Relaxed surfaces of Er5Cu2Pd2 (I4/mmm)

Miller indices refer to the conventional cell with roughly a = 3.4 Å, c = 32.8 Å. A slab's termination, or an adsorbate's site, needn't be the most stable one. Unless it was free, the lattice is the bulk crystal's, which may come from another functional.

A (001) slab (2 Cu, 5 Er and 2 Pd atoms), relaxed in r2SCAN:
9
Lattice="3.4589 0 0 0 3.4589 0 0 0 28.7778" pbc="T T F"
Er 0 0 7.669
Pd 1.729 1.729 9.159
Er 0 0 11.01
Cu 1.729 1.729 12.737
Er 0 0 14.389
Cu 1.729 1.729 16.041
Er 0 0 17.768
Pd 1.729 1.729 19.619
Er 0 0 21.109

A (109) slab (10 Cu, 25 Er and 10 Pd atoms, net moment 2.7 μB), relaxed in r2SCAN:
45
Lattice="3.4589 0 0 -1.7295 22.3391 0 0 0 25.7237" pbc="T T F"
Er 0 4.433 7.408
Er 1.729 22.164 7.81
Pd 1.729 2.234 7.962
Er 1.729 8.032 7.966
Er 1.729 12.768 7.979
Er 1.729 17.429 7.977
Pd 0 10.4 8.303
Cu 0 19.788 8.29
Cu 0 15.103 8.391
Pd 0 22.23 10.111
Er 0 2.364 10.16
Cu 0 17.439 10.211
Er 1.729 5.433 10.291
Pd 0 7.911 10.296
Cu 0 12.771 10.285
Er 1.729 10.364 10.489
Er 1.729 19.82 10.467
Er 1.729 15.132 10.551
Er 1.729 22.32 12.624
Pd 0 5.409 12.668
Er 1.729 7.816 12.78
Cu 0 10.237 12.826
Er 1.729 12.699 12.862
Cu 0 15.16 12.898
Er 1.729 17.582 12.944
Er 1.729 3.078 13.1
Pd 0 19.988 13.056
Er 1.729 10.266 15.173
Er 1.729 15.034 15.234
Er 1.729 5.577 15.257
Cu 0 12.626 15.439
Pd 0 17.487 15.428
Er 1.729 19.965 15.432
Cu 0 7.958 15.513
Er 1.729 0.695 15.564
Pd 0 3.167 15.612
Cu 0 10.295 17.333
Cu 0 5.61 17.433
Pd 0 14.997 17.421
Er 1.729 7.969 17.747
Er 1.729 12.63 17.744
Pd 0 0.825 17.761
Er 1.729 17.365 17.758
Er 1.729 3.234 17.914
Er 0 20.965 18.315
